Relaxed surfaces of La2TiNbN3O3 (R3)

Miller indices refer to the conventional cell with roughly a = 5.7 Å, c = 13.8 Å. A slab's termination, or an adsorbate's site, needn't be the most stable one. Unless it was free, the lattice is the bulk crystal's, which may come from another functional.

A (02-21) slab (20 La, 30 N, 10 Nb, 30 O and 10 Ti atoms), relaxed in r2SCAN with the first 36 atoms held:
100
Lattice="9.8145 0 0 3.2767 10.8582 0 0 0 27.7428" pbc="T T F"
N 8.871 4.532 11.711
N 10.509 9.962 11.711
Nb 6.703 0.939 12.081
Nb 8.342 6.368 12.081
O 5.763 2.891 12.309
O 7.401 8.32 12.309
O 10.449 2.37 12.656
La 1.709 5.408 12.669
O 12.087 7.799 12.656
La 3.347 10.837 12.669
O 4.84 0.233 12.962
O 6.478 5.662 12.962
Ti 4.833 4.465 13.246
Ti 6.471 9.894 13.246
N 3.252 3.311 13.565
N 4.891 8.74 13.565
N 7.424 1.067 13.884
La 8.308 3.416 13.888
N 9.062 6.496 13.884
La 9.946 8.845 13.888
N 2.325 0.584 14.129
N 3.964 6.013 14.129
Nb 1.796 2.42 14.499
Nb 3.434 7.849 14.499
O 10.67 4.372 14.727
O 12.309 9.801 14.727
La 4.978 1.46 15.087
O 5.542 3.851 15.074
La 6.616 6.889 15.087
O 7.18 9.28 15.074
O 9.747 1.714 15.38
O 11.386 7.143 15.38
Ti 8.101 0.517 15.664
Ti 9.74 5.946 15.664
N 8.16 4.792 15.983
N 9.798 10.221 15.983
O 7.954 6.72 7.713
O 6.439 1.521 7.822
La 3.152 8.021 8.13
O 3.696 10.287 8.053
Ti 4.857 1.516 8.649
Ti 6.426 6.893 8.642
N 3.371 0.344 8.67
O 2.06 5.993 8.705
N 4.742 6.005 8.677
La 8.306 0.622 8.865
La 9.605 5.74 8.981
N 10.814 9.028 9.022
N 8.863 3.442 9.162
N 5.899 8.572 9.211
N 4.275 3.149 9.321
Nb 5.133 10.439 9.409
Nb 3.458 4.865 9.611
O 0.714 1.119 10.185
La 8.179 9.37 10.216
O 5.457 0.856 10.31
La 6.703 3.812 10.27
O 7.11 6.251 10.273
O 3.338 8.722 10.4
O 1.7 3.958 10.59
Ti 9.772 2.945 10.657
Ti 11.239 8.52 10.739
N 9.791 7.193 11.086
N 8.111 1.808 11.199
La 3.206 1.952 11.439
N 4.055 5.154 11.442
N 5.795 10.384 11.442
La 5.045 7.446 11.466
La 5.005 10.451 16.183
La 3.533 4.782 16.283
N 2.439 2.493 16.376
N 4.178 8.054 16.385
N 7.325 1.993 16.643
N 8.987 7.474 16.644
Nb 8.402 9.371 16.973
Nb 6.74 3.863 17.076
O 3.831 0.098 17.201
O 5.706 5.789 17.245
La 11.43 8.281 17.413
O 12.337 10.544 17.388
La 9.863 2.898 17.472
O 10.528 5.262 17.502
O 4.854 2.983 17.608
Ti 4.775 7.461 18.031
O 6.623 8.144 18.179
Ti 3.223 2.168 18.317
N 3.131 6.416 18.414
N 7.727 3.934 18.648
La 8.259 6.295 18.63
N 1.574 0.857 18.667
N 9.03 9.608 18.749
La 6.499 1.1 18.908
N 2.215 3.535 19.111
Nb 1.76 5.368 19.139
Nb 3.369 10.667 19.115
N 4.211 8.955 19.289
La 6.624 10.037 19.577
O 4.257 1.267 19.661
O 8.489 0.633 20.047
O 10.176 6.308 19.991

A (02-21) slab (10 La, 15 N, 5 Nb, 15 O and 5 Ti atoms), relaxed in r2SCAN with the first 19 atoms held:
50
Lattice="5.6709 0 0 -2.8355 9.396 0 0 0 27.3831" pbc="T T F"
N -0.331 2.529 11.466
La 2.835 2.697 11.47
N -1.231 7.183 11.711
Nb 2.835 6.146 12.081
O 1.238 4.682 12.309
La 0 0.074 12.669
O 0.383 9.319 12.656
O 4.05 4.566 12.962
Ti 0 3.337 13.246
N 1.562 2.157 13.565
N 2.505 6.799 13.884
La 0 6.967 13.888
N 4.44 2.057 14.129
Nb 2.835 1.02 14.499
O -1.597 8.952 14.727
O 0.383 4.193 15.074
La 2.835 4.344 15.087
O 1.214 8.837 15.38
Ti 2.835 7.607 15.664
O 2.451 5.769 7.828
O 0.418 0.543 8.072
La 2.697 0.733 8.206
N 4.203 2.843 8.591
Ti 2.855 4.219 8.642
La 2.879 7.745 9.004
N -0.348 7.851 9.019
N 1.429 3.174 9.201
Nb -0.087 1.907 9.568
O 4.243 0.37 10.037
O 3.335 4.959 10.293
La 0.077 5.269 10.297
O 1.525 0.607 10.572
Ti -0.003 8.446 10.779
N 1.554 7.176 11.085
N -1.305 6.422 15.991
N 2.477 1.695 16.317
La -0.045 1.986 16.293
N 1.589 6.447 16.607
Nb -0.017 5.324 17.127
O 4.191 3.817 17.227
O -2.387 8.593 17.471
La 0.063 8.562 17.501
O 1.509 3.91 17.835
Ti 2.747 2.418 18.018
N 4.389 1.242 18.368
N -0.416 6.301 18.64
La 2.848 6.128 18.674
N 1.721 1.159 19.03
Nb 0.08 0.204 19.102
O 2.382 7.988 19.958

A (01-12) slab (6 La, 9 N, 3 Nb, 9 O and 3 Ti atoms), relaxed in r2SCAN with the first 10 atoms held:
30
Lattice="5.6709 0 0 0 5.6675 0 0 0 25.9156" pbc="T T F"
O 0.383 5.591 11.829
La 2.835 0.054 11.905
N 2.505 2.788 11.864
La 0 2.938 11.94
O 4.074 4.376 13.545
N 4.397 1.556 13.604
Ti 2.835 2.759 13.819
Nb 0 0.13 13.964
N 1.604 1.225 14.072
O 1.214 3.992 14.087
O 3.22 2.57 7.786
N 5.343 5.559 7.811
La 2.974 0.205 8.034
La 5.543 2.999 8.027
O 1.133 1.646 9.568
N 1.626 4.458 9.561
Ti 0.034 5.655 9.666
O 3.978 1.083 10.01
Nb 2.808 2.981 9.951
N 4.47 3.98 9.965
O 3.175 2.95 15.848
N 5.369 5.55 15.873
La 0.043 2.861 16.044
La 2.825 0.059 16.09
O 1.345 1.417 17.528
N 1.429 4.258 17.625
Ti 0.001 5.631 17.708
O 4.162 1.343 17.807
Nb 2.939 2.997 17.816
N 4.285 4.217 18.057

A (01-15) slab (20 La, 30 N, 10 Nb, 30 O and 10 Ti atoms), relaxed in r2SCAN with the first 34 atoms held:
100
Lattice="9.8204 0 0 -3.2748 10.8588 0 0 0 27.7222" pbc="T T F"
Ti 4.867 4.429 11.992
Ti 3.23 9.859 11.992
O 6.736 3.7 12.434
O 5.099 9.129 12.434
N 2.32 1.045 12.653
N 0.683 6.474 12.653
O 6.995 0.841 12.761
La 1.695 3.473 12.785
O 5.358 6.271 12.761
La 0.058 8.902 12.785
Nb 8.258 2.49 13.419
Nb 6.62 7.92 13.419
N -0.548 4.127 13.702
N -2.186 9.556 13.702
O 4.149 3.813 13.816
O 2.511 9.242 13.816
La 4.94 1.49 13.941
La 3.302 6.919 13.941
N -0.195 1.227 13.984
N -1.832 6.656 13.984
Ti 1.592 0.48 14.409
Ti -0.045 5.91 14.409
O 1.824 5.18 14.851
O 0.187 10.609 14.851
N 7.228 2.525 15.069
N 5.591 7.955 15.069
O 2.083 2.321 15.177
La 6.604 4.953 15.202
O 0.446 7.751 15.177
La 4.966 10.383 15.202
Nb 3.346 3.971 15.835
Nb 1.708 9.4 15.835
N 5.997 0.177 16.118
N 4.36 5.607 16.118
O 5.169 4.392 7.561
O 3.409 9.74 7.615
N 1.12 3.351 8.016
La 1.705 0.897 8.079
La 0.172 5.687 8.135
N 7.737 6.664 8.438
Nb 6.636 5.03 8.566
Nb 4.942 10.297 8.601
N 9.222 1.099 8.661
O 3.899 0.936 8.895
N 8.035 3.796 8.939
O 2.353 6.148 8.929
La 3.376 4.058 9.032
N 6.253 8.994 9.09
La 1.688 9.564 9.19
Ti -0.086 2.896 9.378
Ti -1.822 8.227 9.599
O 0.152 7.677 9.691
O -1.177 10.084 10.027
O 1.624 1.986 10.194
N 5.706 5.08 10.229
N 3.965 10.464 10.216
O 0.393 4.798 10.378
La 6.703 2.047 10.471
La 4.912 7.419 10.543
Nb 3.339 1.069 10.97
Nb 1.688 6.427 10.965
N 4.338 2.706 11.209
N 2.648 8.138 11.189
O 8.925 2.313 11.309
O 7.446 7.684 11.266
La 0.084 0.086 11.54
N 3.126 5.263 11.503
N 1.458 10.657 11.48
La -1.571 5.358 11.642
O -0.634 5.399 16.172
O -2.408 10.606 16.214
N 3.083 8.16 16.348
N 4.73 2.718 16.394
La -0.13 3.038 16.446
La -1.656 8.186 16.427
Ti 6.536 1.924 16.996
Ti 4.807 7.277 17.023
O 8.349 1.148 17.168
O 6.665 6.54 17.196
N 2.295 4.002 17.442
O 7.157 3.816 17.475
La 1.504 6.328 17.531
N 0.752 9.512 17.556
O 5.351 9.343 17.741
La 3.437 1.161 17.818
Nb -3.035 10.813 18.043
N 0.967 1.734 18.345
N -0.614 7.196 18.429
O 3.924 6.734 18.538
O 5.742 1.232 18.566
Nb 8.148 5.376 18.558
La 3.091 9.759 18.703
La 4.993 4.511 18.907
N -1.67 9.922 18.888
N 0.073 4.499 18.966
Ti 1.547 3.351 19.098
Ti -0.078 8.796 19.143
O 3.3 3.057 19.709
N 6.961 5.261 19.881
O 1.525 8.827 20.016

A (10-11) slab (6 La, 9 N, 3 Nb, 9 O and 3 Ti atoms), relaxed in r2SCAN with the first 12 atoms held:
30
Lattice="5.6709 0 0 -2.8355 4.9072 0 0 0 29.2313" pbc="T T F"
O 1.621 4.125 12.152
N 0.331 1.614 12.45
La 2.835 1.762 12.528
O -1.238 3.903 12.777
Nb 0 0.158 13.697
N 4.067 0.878 14.529
O 2.453 3.202 14.76
La 0 3.339 14.823
N 1.274 0.687 15.069
Ti 2.835 1.556 15.928
O -1.214 2.486 16.781
N 0.331 4.883 17.08
O 3.602 0.835 7.774
La -0.075 3.708 8.038
N 3.197 3.742 8.158
Nb 2.87 2.111 9.019
N 1.058 2.46 9.755
La -0.029 0.216 10.233
O -0.384 4.864 10.182
N 4.079 2.343 10.48
Ti -0.008 3.251 11.307
La -0.024 0.084 17.073
O 1.603 2.281 17.425
Nb 0.069 3.436 18.404
N -1.664 4.132 19.105
O -0.45 1.505 19.187
La 2.749 1.688 19.462
N 1.267 3.932 19.788
Ti 0.102 0.126 20.298
O 1.364 0.954 21.215

A (10-14) slab (8 La, 12 N, 4 Nb, 12 O and 4 Ti atoms), relaxed in r2SCAN with the first 16 atoms held:
40
Lattice="5.6709 0 0 0 8.0175 0 0 0 26.6589" pbc="T T F"
O 5.288 1.963 11.867
N 0.331 6.007 11.898
Ti 0 7.962 11.871
La 2.835 2.039 11.999
La 2.835 6.083 12.048
Nb 0 4.098 12.076
O 1.621 0.212 13.105
N 4.067 4.206 13.171
N 1.274 3.738 13.502
O 4.433 7.687 13.488
N 3.166 1.996 14.732
Ti 2.835 3.951 14.705
O 2.453 5.97 14.701
La 0 6.045 14.832
Nb 2.835 0.087 14.909
La 0 2.072 14.882
N 0.961 3.956 8.231
O 4.539 7.852 8.163
N 2.976 2.01 9.134
Ti 2.477 3.969 9.129
La 5.573 2.042 9.187
La 0.001 6.008 9.17
O 2.641 5.959 9.234
Nb 2.978 0.07 9.291
N 1.074 0.103 10.268
O 4.598 4.135 10.306
O 1.73 3.795 10.87
N 3.939 7.891 10.894
N 1.123 0.114 15.941
O 4.525 4.182 15.953
O 1.698 3.782 16.502
N 3.962 7.839 16.506
Ti 0.171 7.986 17.519
La 2.803 1.95 17.615
O 5.473 1.987 17.62
La 2.684 6.011 17.6
Nb 5.334 4.09 17.715
N 0.147 5.987 17.696
O 1.719 0.092 18.58
N 3.763 4.051 18.635
